Relaxed structures from a DFT study of the etch step (*CH2)2(*O)SiF + H2O(g) → (*CH2)(*O)SiF(OH) + *CH3 (H2O breaking the Si-C back bond; CH2 in place of two of the site's O neighbours) on α-cristobalite SiO2(101) with 4.9 single silanols per nm²

They can include metastable forms and reference structures, such as a clean host or a free molecule. Learned potentials proposed many of the starting structures, and made any amorphous part.

A slab (C2FH19O61Si32), relaxed in r2SCAN+rVV10 with the first 40 atoms held:
115
Lattice="12.8567 0 0 -2.0524 12.6918 0 0 0 22.5" pbc="T T F"
H 7.08 2.814 6
H 3.353 5.987 6
H -0.375 9.16 6
H 8.755 12.333 6
H 1.73 0.184 6.474
H 10.859 3.357 6.474
H 7.132 6.53 6.474
H 3.405 9.703 6.474
O 5.86 1.102 7.332
O 2.133 4.275 7.332
O 11.262 7.448 7.332
O 7.535 10.621 7.332
Si 6.589 2.542 7.355
Si 2.862 5.715 7.355
Si -0.866 8.888 7.355
Si 8.264 12.061 7.355
Si 2.254 0.295 7.843
O 9.267 0.518 7.774
Si 11.383 3.467 7.843
O 5.539 3.691 7.774
Si 7.656 6.64 7.843
O 1.812 6.864 7.774
Si 3.929 9.813 7.843
O 10.941 10.037 7.774
O 0 2.816 7.898
O 9.129 5.989 7.898
O 5.402 9.162 7.898
O 1.675 12.335 7.898
Si 5.232 0.017 8.345
O 2.383 1.84 8.29
Si 1.505 3.19 8.345
O 11.512 5.013 8.29
Si 10.634 6.363 8.345
O 7.785 8.186 8.29
Si 6.907 9.536 8.345
O 4.058 11.358 8.29
O 7.806 2.577 8.414
O 4.078 5.75 8.414
O 0.351 8.923 8.414
O 9.481 12.096 8.414
Si 10.779 11.24 8.848
Si 9.1 1.713 8.863
O 10.406 2.668 8.866
Si 5.378 4.891 8.852
O 6.68 5.848 8.863
Si 1.649 8.065 8.851
O 2.953 9.019 8.865
O -0.774 12.192 8.864
O 5.24 0.635 9.836
O 1.57 3.915 9.784
O 10.665 7.009 9.822
O 6.916 10.152 9.836
O 5.205 4.301 10.348
O 10.57 10.67 10.344
O 8.885 1.14 10.367
O 1.44 7.499 10.351
O 0.314 2.153 11.17
Si 0.935 3.642 11.23
O 9.185 5.366 11.226
Si 4.536 0.438 11.279
Si 9.995 6.767 11.262
O 5.529 8.454 11.298
Si 6.271 9.891 11.289
O 1.719 11.691 11.282
O 3.448 1.642 11.503
O -0.171 4.765 11.579
O 9.004 7.99 11.609
O 5.236 11.08 11.64
O 11.055 0.799 11.833
Si 9.532 1.342 11.853
Si 5.691 4.484 11.883
Si 1.94 7.67 11.881
Si 11.095 10.856 11.862
O -0.315 10.168 12.049
O 7.173 3.873 12.118
O 3.408 7.036 12.068
O 9.598 2.935 12.182
O -1.546 12.414 12.248
Si 12.562 1.125 12.26
Si 8.722 4.279 12.341
O 5.784 6.036 12.292
O 2.065 9.23 12.301
H 6.276 1.604 12.374
O 2.085 3.744 12.364
O 11.154 6.757 12.392
Si 4.942 7.412 12.399
O 7.447 9.951 12.403
Si 1.209 10.597 12.361
C 5.792 0.646 12.595
Si 3.32 2.749 12.684
Si -0.385 5.886 12.734
O 4.663 3.644 12.817
O 0.891 6.875 12.827
Si 8.777 9.105 12.763
O 10.03 10.128 12.839
Si 5.1 12.142 12.867
C 8.698 0.386 13.2
H 5.31 0.777 13.57
H 7.404 12.395 13.593
O -0.199 1.82 13.736
O 8.939 4.923 13.823
O 1.37 11.302 13.83
O 5.026 8.033 13.889
H 8.462 1.089 14.008
H 0.686 1.806 14.128
O 2.913 2.002 14.082
H 9.85 4.91 14.148
O -0.732 5.149 14.146
H 3.158 1.075 14.182
H 5.889 8.27 14.243
O 8.473 8.398 14.193
F 4.722 11.284 14.168
H -0.38 4.262 14.273
H 8.807 7.508 14.34
H 1.912 10.836 14.472

A slab (C2FH21O62Si32), relaxed in r2SCAN+rVV10 with the first 40 atoms held:
118
Lattice="12.8567 0 0 -2.0524 12.6918 0 0 0 22.5" pbc="T T F"
H 7.08 2.814 6
H 3.353 5.987 6
H -0.375 9.16 6
H 8.755 12.333 6
H 1.73 0.184 6.474
H 10.859 3.357 6.474
H 7.132 6.53 6.474
H 3.405 9.703 6.474
O 5.86 1.102 7.332
O 2.133 4.275 7.332
O 11.262 7.448 7.332
O 7.535 10.621 7.332
Si 6.589 2.542 7.355
Si 2.862 5.715 7.355
Si -0.866 8.888 7.355
Si 8.264 12.061 7.355
Si 2.254 0.295 7.843
O 9.267 0.518 7.774
Si 11.383 3.467 7.843
O 5.539 3.691 7.774
Si 7.656 6.64 7.843
O 1.812 6.864 7.774
Si 3.929 9.813 7.843
O 10.941 10.037 7.774
O 0 2.816 7.898
O 9.129 5.989 7.898
O 5.402 9.162 7.898
O 1.675 12.335 7.898
Si 5.232 0.017 8.345
O 2.383 1.84 8.29
Si 1.505 3.19 8.345
O 11.512 5.013 8.29
Si 10.634 6.363 8.345
O 7.785 8.186 8.29
Si 6.907 9.536 8.345
O 4.058 11.358 8.29
O 7.806 2.577 8.414
O 4.078 5.75 8.414
O 0.351 8.923 8.414
O 9.481 12.096 8.414
Si 1.649 8.062 8.847
Si 10.777 11.239 8.843
Si 9.104 1.713 8.866
O 10.407 2.671 8.865
Si 5.379 4.893 8.852
O 6.68 5.85 8.862
O 2.95 9.022 8.867
O -0.771 12.187 8.867
O 5.184 0.603 9.85
O 1.577 3.931 9.773
O 10.691 7.026 9.812
O 6.919 10.169 9.831
O 1.449 7.459 10.332
O 10.543 10.66 10.331
O 8.923 1.146 10.38
O 5.224 4.307 10.352
O 0.439 2.128 11.188
Si 0.988 3.644 11.236
O 9.257 5.346 11.199
Si 10.039 6.761 11.255
O 5.532 8.497 11.299
Si 6.303 9.916 11.299
Si 4.592 0.505 11.356
O 3.508 1.698 11.61
O -0.159 4.727 11.593
O 9.025 7.959 11.613
O 1.808 11.755 11.563
O 5.29 11.112 11.686
O 11.146 0.83 11.797
Si 9.617 1.346 11.85
Si -1.733 10.819 11.828
Si 5.746 4.521 11.872
Si 1.976 7.628 11.851
O -0.281 10.114 11.919
O 3.45 7.005 12.026
H 6.505 1.663 12.093
O 7.226 3.901 12.086
O 9.645 2.934 12.2
O 5.863 6.082 12.248
O 2.099 9.192 12.246
O -1.495 12.366 12.231
Si 12.656 1.102 12.261
O 2.144 3.82 12.347
Si 8.775 4.285 12.328
O 11.202 6.758 12.38
Si 4.969 7.422 12.379
O 7.501 9.946 12.391
Si 1.207 10.524 12.4
C 5.973 0.802 12.514
Si -0.352 5.868 12.732
Si 3.371 2.847 12.761
O 4.731 3.727 12.848
O 0.937 6.844 12.817
Si 8.816 9.081 12.761
O 10.09 10.083 12.835
Si 5.181 12.222 12.87
C 8.828 0.369 13.209
H 5.588 1.133 13.483
H 7.521 12.335 13.547
O -0.099 1.767 13.746
O 8.982 4.954 13.802
O 5.022 8.022 13.88
H 8.655 1.059 14.043
O 1.198 10.978 13.978
H 0.794 1.78 14.126
H 9.89 4.932 14.138
O 2.933 2.228 14.186
O -0.713 5.165 14.157
O 8.517 8.379 14.194
F 4.702 11.455 14.199
H -0.311 4.308 14.337
H 8.773 7.457 14.299
H 5.88 8.244 14.255
H 0.974 10.284 14.605
H 3.516 1.616 14.694
H 1.963 12.248 14.941
O 4.3 0.327 15.468
H 5.231 0.177 15.65

A slab (C2FH21O62Si32), relaxed in r2SCAN+rVV10 with the first 40 atoms held:
118
Lattice="12.8567 0 0 -2.0524 12.6918 0 0 0 22.5" pbc="T T F"
H 7.08 2.814 6
H 3.353 5.987 6
H -0.375 9.16 6
H 8.755 12.333 6
H 1.73 0.184 6.474
H 10.859 3.357 6.474
H 7.132 6.53 6.474
H 3.405 9.703 6.474
O 5.86 1.102 7.332
O 2.133 4.275 7.332
O 11.262 7.448 7.332
O 7.535 10.621 7.332
Si 6.589 2.542 7.355
Si 2.862 5.715 7.355
Si -0.866 8.888 7.355
Si 8.264 12.061 7.355
Si 2.254 0.295 7.843
O 9.267 0.518 7.774
Si 11.383 3.467 7.843
O 5.539 3.691 7.774
Si 7.656 6.64 7.843
O 1.812 6.864 7.774
Si 3.929 9.813 7.843
O 10.941 10.037 7.774
O 0 2.816 7.898
O 9.129 5.989 7.898
O 5.402 9.162 7.898
O 1.675 12.335 7.898
Si 5.232 0.017 8.345
O 2.383 1.84 8.29
Si 1.505 3.19 8.345
O 11.512 5.013 8.29
Si 10.634 6.363 8.345
O 7.785 8.186 8.29
Si 6.907 9.536 8.345
O 4.058 11.358 8.29
O 7.806 2.577 8.414
O 4.078 5.75 8.414
O 0.351 8.923 8.414
O 9.481 12.096 8.414
Si 1.649 8.062 8.848
Si 10.777 11.239 8.844
Si 9.103 1.713 8.865
O 10.407 2.671 8.865
Si 5.379 4.893 8.852
O 6.68 5.85 8.862
O 2.95 9.022 8.867
O -0.771 12.187 8.867
O 5.187 0.607 9.85
O 1.576 3.932 9.772
O 10.688 7.025 9.813
O 6.92 10.166 9.832
O 1.446 7.462 10.333
O 10.544 10.659 10.331
O 8.922 1.146 10.379
O 5.222 4.306 10.352
O 0.427 2.131 11.183
Si 0.982 3.645 11.232
O 9.246 5.351 11.2
Si 10.034 6.762 11.255
O 5.529 8.494 11.297
Si 6.299 9.914 11.297
Si 4.585 0.499 11.351
O 1.798 11.747 11.536
O 3.501 1.693 11.606
O -0.164 4.729 11.589
O 9.023 7.965 11.611
O 5.285 11.111 11.68
O 11.138 0.831 11.809
Si -1.739 10.822 11.83
Si 9.609 1.348 11.852
Si 5.739 4.518 11.873
Si 1.971 7.63 11.853
O -0.29 10.112 11.935
O 3.445 7.007 12.03
O 7.22 3.899 12.091
H 6.472 1.663 12.152
O 9.639 2.937 12.199
O -1.499 12.37 12.229
Si 12.651 1.105 12.262
O 2.137 3.817 12.344
Si 8.769 4.286 12.329
O 5.855 6.078 12.251
O 2.091 9.194 12.251
O 11.195 6.757 12.382
Si 4.965 7.422 12.38
O 7.491 9.944 12.395
Si 1.202 10.529 12.395
C 5.948 0.78 12.534
Si -0.357 5.867 12.731
Si 3.363 2.842 12.757
O 4.724 3.72 12.846
O 0.931 6.843 12.818
Si 8.81 9.084 12.762
O 10.079 10.092 12.837
Si 5.173 12.212 12.873
C 8.814 0.374 13.209
H 5.54 1.072 13.507
H 7.509 12.346 13.554
O -0.093 1.774 13.744
O 8.978 4.956 13.803
O 5.021 8.022 13.879
H 8.632 1.066 14.04
O 1.208 11.01 13.965
H 0.805 1.792 14.115
H 9.887 4.933 14.136
O 2.918 2.225 14.181
O -0.718 5.16 14.154
H 5.877 8.262 14.248
O 8.517 8.378 14.194
F 4.716 11.428 14.199
H -0.317 4.302 14.33
H 8.765 7.452 14.293
H 0.917 10.349 14.6
H 3.498 1.623 14.702
H 1.994 12.261 14.957
O 4.279 0.345 15.501
H 5.198 0.219 15.751

A slab (C2FH21O62Si32), relaxed in r2SCAN+rVV10 with the first 40 atoms held:
118
Lattice="12.8567 0 0 -2.0524 12.6918 0 0 0 22.5" pbc="T T F"
H 7.08 2.814 6
H 3.353 5.987 6
H -0.375 9.16 6
H 8.755 12.333 6
H 1.73 0.184 6.474
H 10.859 3.357 6.474
H 7.132 6.53 6.474
H 3.405 9.703 6.474
O 5.86 1.102 7.332
O 2.133 4.275 7.332
O 11.262 7.448 7.332
O 7.535 10.621 7.332
Si 6.589 2.542 7.355
Si 2.862 5.715 7.355
Si -0.866 8.888 7.355
Si 8.264 12.061 7.355
Si 2.254 0.295 7.843
O 9.267 0.518 7.774
Si 11.383 3.467 7.843
O 5.539 3.691 7.774
Si 7.656 6.64 7.843
O 1.812 6.864 7.774
Si 3.929 9.813 7.843
O 10.941 10.037 7.774
O 0 2.816 7.898
O 9.129 5.989 7.898
O 5.402 9.162 7.898
O 1.675 12.335 7.898
Si 5.232 0.017 8.345
O 2.383 1.84 8.29
Si 1.505 3.19 8.345
O 11.512 5.013 8.29
Si 10.634 6.363 8.345
O 7.785 8.186 8.29
Si 6.907 9.536 8.345
O 4.058 11.358 8.29
O 7.806 2.577 8.414
O 4.078 5.75 8.414
O 0.351 8.923 8.414
O 9.481 12.096 8.414
Si 10.775 11.238 8.845
Si 9.102 1.713 8.862
O 10.407 2.669 8.866
Si 5.379 4.893 8.85
O 6.68 5.85 8.863
Si 1.649 8.063 8.855
O 2.952 9.022 8.864
O -0.773 12.187 8.867
O 5.192 0.604 9.847
O 1.591 3.919 9.782
O 10.69 7.023 9.813
O 6.918 10.173 9.829
O 5.226 4.3 10.348
O 10.517 10.663 10.328
O 8.906 1.144 10.375
O 1.466 7.48 10.35
O 0.441 2.111 11.177
Si 0.993 3.625 11.24
O 9.261 5.335 11.196
Si 4.598 0.477 11.349
Si 10.042 6.751 11.256
O 5.539 8.487 11.286
Si 6.308 9.905 11.295
O 3.509 1.668 11.605
O -0.151 4.709 11.596
O 9.023 7.943 11.621
O 1.85 11.722 11.562
O 5.29 11.096 11.698
O 11.141 0.818 11.751
Si 9.619 1.341 11.834
O -0.277 10.108 11.848
Si -1.728 10.802 11.818
Si 5.749 4.515 11.867
Si 1.973 7.654 11.881
H 6.536 1.639 11.993
O 7.229 3.897 12.092
O 3.451 7.033 12.069
Si 12.646 1.081 12.237
O 9.646 2.924 12.197
O 5.856 6.073 12.247
O -1.505 12.352 12.23
Si 8.78 4.277 12.327
O 2.081 9.206 12.303
O 2.135 3.77 12.376
O 11.205 6.742 12.378
Si 4.981 7.426 12.386
O 7.507 9.943 12.385
Si 1.17 10.537 12.441
C 6.001 0.816 12.48
Si 3.385 2.816 12.75
Si -0.347 5.855 12.732
O 4.733 3.711 12.837
O 0.941 6.824 12.82
Si 8.819 9.076 12.759
O 10.099 10.064 12.831
Si 5.199 12.233 12.848
C 8.848 0.357 13.202
H 5.669 1.223 13.439
H 7.54 12.318 13.526
O -0.145 1.757 13.724
O 8.996 4.938 13.803
O 5.108 8.037 13.879
H 8.683 1.045 14.04
O 0.947 10.967 13.975
H 0.722 1.705 14.15
H 9.912 4.933 14.12
O -0.716 5.133 14.149
O 3.005 2.164 14.191
H 5.996 8.186 14.223
O 8.484 8.383 14.192
F 4.687 11.497 14.203
H -0.358 4.249 14.283
H 8.821 7.494 14.343
H 1.521 11.592 14.443
H 3.604 1.526 14.606
H 3.388 12.323 15.174
O 4.595 0.055 15.401
H 2.407 12.583 16.339

A slab (C2FH21O62Si32), relaxed in r2SCAN+rVV10 with the first 40 atoms held:
118
Lattice="12.8567 0 0 -2.0524 12.6918 0 0 0 22.5" pbc="T T F"
H 7.08 2.814 6
H 3.353 5.987 6
H -0.375 9.16 6
H 8.755 12.333 6
H 1.73 0.184 6.474
H 10.859 3.357 6.474
H 7.132 6.53 6.474
H 3.405 9.703 6.474
O 5.86 1.102 7.332
O 2.133 4.275 7.332
O 11.262 7.448 7.332
O 7.535 10.621 7.332
Si 6.589 2.542 7.355
Si 2.862 5.715 7.355
Si -0.866 8.888 7.355
Si 8.264 12.061 7.355
Si 2.254 0.295 7.843
O 9.267 0.518 7.774
Si 11.383 3.467 7.843
O 5.539 3.691 7.774
Si 7.656 6.64 7.843
O 1.812 6.864 7.774
Si 3.929 9.813 7.843
O 10.941 10.037 7.774
O 0 2.816 7.898
O 9.129 5.989 7.898
O 5.402 9.162 7.898
O 1.675 12.335 7.898
Si 5.232 0.017 8.345
O 2.383 1.84 8.29
Si 1.505 3.19 8.345
O 11.512 5.013 8.29
Si 10.634 6.363 8.345
O 7.785 8.186 8.29
Si 6.907 9.536 8.345
O 4.058 11.358 8.29
O 7.806 2.577 8.414
O 4.078 5.75 8.414
O 0.351 8.923 8.414
O 9.481 12.096 8.414
Si 10.777 11.24 8.847
Si 9.1 1.713 8.863
O 10.407 2.669 8.864
Si 5.378 4.891 8.851
O 6.679 5.848 8.864
Si 1.649 8.065 8.853
O 2.953 9.019 8.866
O -0.773 12.189 8.865
O 5.247 0.62 9.846
O 1.572 3.917 9.781
O 10.668 7.013 9.82
O 6.914 10.151 9.836
O 5.205 4.293 10.344
O 10.552 10.671 10.341
O 8.887 1.144 10.367
O 1.443 7.501 10.354
O 0.342 2.133 11.161
Si 0.944 3.629 11.227
O 9.178 5.363 11.205
Si 4.55 0.424 11.293
Si 9.996 6.759 11.258
O 5.508 8.455 11.283
Si 6.264 9.885 11.286
O 1.722 11.682 11.301
O 3.47 1.636 11.512
O -0.174 4.74 11.579
O 9.004 7.976 11.618
O 5.241 11.081 11.646
O 11.065 0.805 11.816
Si 9.542 1.351 11.849
Si 5.697 4.477 11.876
Si 1.931 7.662 11.89
Si 11.085 10.847 11.856
O -0.33 10.141 12.016
O 7.178 3.866 12.11
O 3.403 7.038 12.083
O 9.616 2.946 12.173
Si 12.57 1.118 12.255
Si 8.726 4.28 12.328
O 5.788 6.033 12.272
O 2.04 9.219 12.328
O -1.548 12.4 12.252
O 2.097 3.742 12.356
O 11.152 6.736 12.389
Si 4.942 7.406 12.39
O 7.437 9.925 12.401
Si 1.184 10.587 12.36
H 6.202 1.592 12.564
C 5.767 0.591 12.655
Si 3.329 2.747 12.687
Si -0.389 5.86 12.734
O 4.672 3.644 12.818
O 0.884 6.853 12.826
Si 8.774 9.099 12.761
O 10.027 10.117 12.84
Si 5.129 12.139 12.879
C 8.706 0.413 13.196
H 5.227 0.583 13.608
H 7.405 12.436 13.632
O -0.191 1.83 13.722
O 8.94 4.942 13.805
O 1.315 11.322 13.816
O 5.063 8.022 13.881
H 8.444 1.125 13.989
H 0.69 1.809 14.124
O 2.913 2.009 14.086
H 9.846 4.907 14.142
O -0.737 5.122 14.144
H 3.16 1.084 14.191
H 5.948 8.168 14.23
O 8.488 8.375 14.197
F 4.836 11.257 14.195
H -0.413 4.221 14.255
H 8.792 7.466 14.304
H 1.39 10.761 14.591
H 6.55 10.74 15.309
H 7.832 9.924 15.461
O 7.484 10.82 15.533

A slab (C2FH21O62Si32), relaxed in r2SCAN+rVV10 with the first 40 atoms held:
118
Lattice="12.8567 0 0 -2.0524 12.6918 0 0 0 22.5" pbc="T T F"
H 7.08 2.814 6
H 3.353 5.987 6
H -0.375 9.16 6
H 8.755 12.333 6
H 1.73 0.184 6.474
H 10.859 3.357 6.474
H 7.132 6.53 6.474
H 3.405 9.703 6.474
O 5.86 1.102 7.332
O 2.133 4.275 7.332
O 11.262 7.448 7.332
O 7.535 10.621 7.332
Si 6.589 2.542 7.355
Si 2.862 5.715 7.355
Si -0.866 8.888 7.355
Si 8.264 12.061 7.355
Si 2.254 0.295 7.843
O 9.267 0.518 7.774
Si 11.383 3.467 7.843
O 5.539 3.691 7.774
Si 7.656 6.64 7.843
O 1.812 6.864 7.774
Si 3.929 9.813 7.843
O 10.941 10.037 7.774
O 0 2.816 7.898
O 9.129 5.989 7.898
O 5.402 9.162 7.898
O 1.675 12.335 7.898
Si 5.232 0.017 8.345
O 2.383 1.84 8.29
Si 1.505 3.19 8.345
O 11.512 5.013 8.29
Si 10.634 6.363 8.345
O 7.785 8.186 8.29
Si 6.907 9.536 8.345
O 4.058 11.358 8.29
O 7.806 2.577 8.414
O 4.078 5.75 8.414
O 0.351 8.923 8.414
O 9.481 12.096 8.414
O 10.412 2.654 8.847
Si 10.774 11.243 8.845
Si 9.099 1.712 8.87
Si 5.374 4.89 8.855
O 6.678 5.842 8.86
Si 1.646 8.062 8.852
O 2.956 9.012 8.869
O -0.768 12.182 8.864
O 1.637 3.941 9.764
O 10.711 7.045 9.802
O 5.278 0.565 9.868
O 6.887 10.117 9.858
O 1.414 7.486 10.347
O 10.488 10.734 10.348
O 8.916 1.189 10.405
O 5.178 4.305 10.354
O 0.425 2.138 11.105
Si 1.048 3.619 11.215
O 8.958 5.708 11.205
Si 10.032 6.909 11.249
O 5.735 8.17 11.246
Si 4.612 0.258 11.313
Si 6.29 9.689 11.288
O 1.776 11.524 11.252
O 3.523 1.439 11.587
O -0.085 4.695 11.587
O 9.226 8.25 11.596
O 9.834 3.32 11.662
O 5.065 10.656 11.725
O 11.09 0.947 11.849
Si 9.653 1.7 11.784
Si 11.055 10.94 11.844
Si 5.731 4.361 11.876
Si 1.906 7.616 11.88
O -0.408 10.14 11.926
O 7.257 3.838 11.959
O 3.415 7.059 12.002
Si 12.623 1.193 12.235
Si 8.757 4.423 12.162
O -1.499 12.48 12.221
H 6.698 0.942 12.254
O 2.236 3.664 12.315
Si 1.095 10.533 12.341
O 11.181 6.671 12.357
Si 4.965 7.285 12.381
O 1.92 9.149 12.382
O 7.428 9.905 12.43
O 5.705 5.862 12.457
C 5.911 0.292 12.65
Si 3.401 2.607 12.7
Si -0.372 5.797 12.735
O 4.805 3.403 12.804
O 0.92 6.766 12.841
Si 8.858 9.229 12.82
O 9.99 10.371 12.916
Si 4.647 11.395 13.105
C 8.912 1.468 13.446
H 5.532 0.792 13.547
H 7.966 1.978 13.612
O -0.104 1.937 13.689
O 8.945 4.809 13.725
H 8.828 0.446 13.789
O 5.164 7.994 13.83
O 1.041 11.319 13.78
F 3.564 10.498 13.894
H 6.639 10.897 13.891
H 9.842 4.983 14.039
H 3.031 0.946 14.137
H 0.776 1.9 14.093
O 2.95 1.909 14.109
H 9.651 1.959 14.09
O -0.739 5.047 14.129
H 4.506 8.621 14.143
H -0.487 4.115 14.187
O 5.857 11.39 14.179
O 8.763 8.52 14.264
H 8.022 7.936 14.448
H 1.692 11.019 14.419

A slab (C2FH21O62Si32), relaxed in r2SCAN+rVV10 with the first 40 atoms held:
118
Lattice="12.8567 0 0 -2.0524 12.6918 0 0 0 22.5" pbc="T T F"
H 7.08 2.814 6
H 3.353 5.987 6
H -0.375 9.16 6
H 8.755 12.333 6
H 1.73 0.184 6.474
H 10.859 3.357 6.474
H 7.132 6.53 6.474
H 3.405 9.703 6.474
O 5.86 1.102 7.332
O 2.133 4.275 7.332
O 11.262 7.448 7.332
O 7.535 10.621 7.332
Si 6.589 2.542 7.355
Si 2.862 5.715 7.355
Si -0.866 8.888 7.355
Si 8.264 12.061 7.355
Si 2.254 0.295 7.843
O 9.267 0.518 7.774
Si 11.383 3.467 7.843
O 5.539 3.691 7.774
Si 7.656 6.64 7.843
O 1.812 6.864 7.774
Si 3.929 9.813 7.843
O 10.941 10.037 7.774
O 0 2.816 7.898
O 9.129 5.989 7.898
O 5.402 9.162 7.898
O 1.675 12.335 7.898
Si 5.232 0.017 8.345
O 2.383 1.84 8.29
Si 1.505 3.19 8.345
O 11.512 5.013 8.29
Si 10.634 6.363 8.345
O 7.785 8.186 8.29
Si 6.907 9.536 8.345
O 4.058 11.358 8.29
O 7.806 2.577 8.414
O 4.078 5.75 8.414
O 0.351 8.923 8.414
O 9.481 12.096 8.414
O 10.411 2.655 8.847
Si 10.773 11.243 8.846
Si 9.098 1.712 8.871
Si 5.375 4.89 8.854
O 6.679 5.842 8.859
Si 1.648 8.062 8.857
O 2.956 9.015 8.867
O -0.769 12.181 8.865
O 1.624 3.938 9.766
O 10.727 7.042 9.801
O 6.87 10.138 9.849
O 5.273 0.573 9.863
O 10.472 10.735 10.348
O 8.916 1.19 10.406
O 5.188 4.297 10.351
O 1.446 7.487 10.356
O 0.402 2.154 11.128
Si 1.034 3.633 11.221
O 8.964 5.712 11.202
Si 10.032 6.916 11.237
O 5.747 8.185 11.234
Si 4.604 0.284 11.311
Si 6.259 9.718 11.277
O 1.752 11.559 11.263
O 3.517 1.473 11.57
O -0.092 4.722 11.589
O 9.217 8.259 11.557
O 9.836 3.32 11.662
O 5.026 10.663 11.726
Si 9.641 1.7 11.79
Si 11.04 10.937 11.844
O 11.076 0.945 11.873
Si 5.733 4.368 11.876
Si 1.927 7.648 11.897
O -0.422 10.144 11.919
O 7.263 3.852 11.98
O 3.436 7.106 12.058
H 6.698 0.966 12.23
Si 8.767 4.428 12.164
O -1.521 12.477 12.224
Si 12.61 1.196 12.253
O 2.225 3.686 12.319
Si 1.075 10.558 12.346
O 5.714 5.872 12.439
O 11.172 6.71 12.367
Si 4.997 7.311 12.395
O 1.909 9.184 12.369
O 7.415 9.954 12.404
C 5.911 0.323 12.634
Si 3.394 2.628 12.695
Si -0.371 5.833 12.728
O 4.799 3.423 12.808
O 0.922 6.794 12.841
Si 8.818 9.233 12.77
O 9.978 10.345 12.917
Si 4.607 11.406 13.11
C 8.887 1.483 13.448
H 5.539 0.825 13.533
H 7.958 2.024 13.61
O -0.103 1.925 13.712
O 9.012 4.834 13.719
H 8.764 0.463 13.788
O 5.148 8.068 13.819
O 0.978 11.33 13.789
F 3.482 10.601 13.904
H 6.615 10.931 13.87
H 9.934 4.86 14.011
H 3.027 0.959 14.128
H 0.786 1.893 14.097
O 2.936 1.921 14.098
H 9.641 1.943 14.099
O -0.764 5.088 14.125
H -0.439 4.185 14.231
H 6.015 8.063 14.24
O 8.497 8.452 14.155
O 5.829 11.403 14.173
H 1.674 11.075 14.402
H 9.103 7.781 14.478

A slab (C2FH21O62Si32), relaxed in r2SCAN+rVV10 with the first 40 atoms held:
118
Lattice="12.8567 0 0 -2.0524 12.6918 0 0 0 22.5" pbc="T T F"
H 7.08 2.814 6
H 3.353 5.987 6
H -0.375 9.16 6
H 8.755 12.333 6
H 1.73 0.184 6.474
H 10.859 3.357 6.474
H 7.132 6.53 6.474
H 3.405 9.703 6.474
O 5.86 1.102 7.332
O 2.133 4.275 7.332
O 11.262 7.448 7.332
O 7.535 10.621 7.332
Si 6.589 2.542 7.355
Si 2.862 5.715 7.355
Si -0.866 8.888 7.355
Si 8.264 12.061 7.355
Si 2.254 0.295 7.843
O 9.267 0.518 7.774
Si 11.383 3.467 7.843
O 5.539 3.691 7.774
Si 7.656 6.64 7.843
O 1.812 6.864 7.774
Si 3.929 9.813 7.843
O 10.941 10.037 7.774
O 0 2.816 7.898
O 9.129 5.989 7.898
O 5.402 9.162 7.898
O 1.675 12.335 7.898
Si 5.232 0.017 8.345
O 2.383 1.84 8.29
Si 1.505 3.19 8.345
O 11.512 5.013 8.29
Si 10.634 6.363 8.345
O 7.785 8.186 8.29
Si 6.907 9.536 8.345
O 4.058 11.358 8.29
O 7.806 2.577 8.414
O 4.078 5.75 8.414
O 0.351 8.923 8.414
O 9.481 12.096 8.414
O 10.411 2.654 8.847
Si 10.773 11.243 8.845
Si 9.098 1.711 8.87
Si 5.375 4.89 8.854
O 6.679 5.842 8.859
Si 1.648 8.061 8.857
O 2.956 9.015 8.868
O -0.769 12.181 8.865
O 1.628 3.94 9.765
O 10.724 7.042 9.802
O 6.871 10.137 9.85
O 5.272 0.573 9.863
O 10.473 10.736 10.348
O 8.916 1.187 10.405
O 5.187 4.297 10.352
O 1.444 7.487 10.356
O 0.407 2.153 11.122
Si 1.037 3.632 11.218
O 8.965 5.711 11.208
Si 10.034 6.915 11.242
O 5.747 8.182 11.233
Si 4.609 0.283 11.313
Si 6.261 9.715 11.277
O 1.76 11.556 11.27
O 3.52 1.47 11.575
O -0.091 4.718 11.586
O 9.224 8.259 11.569
O 9.837 3.318 11.656
O 5.03 10.66 11.728
Si 9.644 1.699 11.787
Si 11.044 10.94 11.842
O 11.08 0.945 11.868
Si 5.735 4.366 11.875
Si 1.928 7.644 11.896
O -0.419 10.145 11.917
O 7.263 3.848 11.977
O 3.437 7.102 12.052
H 6.709 0.963 12.222
Si 12.613 1.197 12.248
Si 8.768 4.424 12.163
O -1.516 12.479 12.223
O 2.226 3.684 12.318
Si 1.078 10.555 12.35
O 5.716 5.87 12.44
O 11.177 6.705 12.368
Si 4.997 7.308 12.392
O 1.91 9.179 12.373
O 7.416 9.947 12.406
C 5.921 0.325 12.632
Si 3.395 2.627 12.696
Si -0.368 5.827 12.729
O 4.8 3.423 12.808
O 0.925 6.787 12.842
Si 8.823 9.239 12.777
O 9.981 10.352 12.917
Si 4.611 11.406 13.11
C 8.894 1.48 13.446
H 5.554 0.834 13.529
H 7.967 2.024 13.611
O -0.102 1.93 13.706
O 9.008 4.817 13.721
H 8.768 0.459 13.783
O 5.143 8.067 13.817
O 0.975 11.322 13.795
F 3.482 10.603 13.902
H 6.609 10.913 13.886
H 9.93 4.862 14.013
H 3.027 0.961 14.132
H 0.787 1.899 14.091
O 2.936 1.923 14.101
H 9.651 1.936 14.096
O -0.757 5.078 14.123
H -0.447 4.168 14.218
H 6.004 8.047 14.248
O 8.504 8.473 14.171
O 5.83 11.403 14.176
H 1.676 11.073 14.405
H 9.146 7.864 14.542
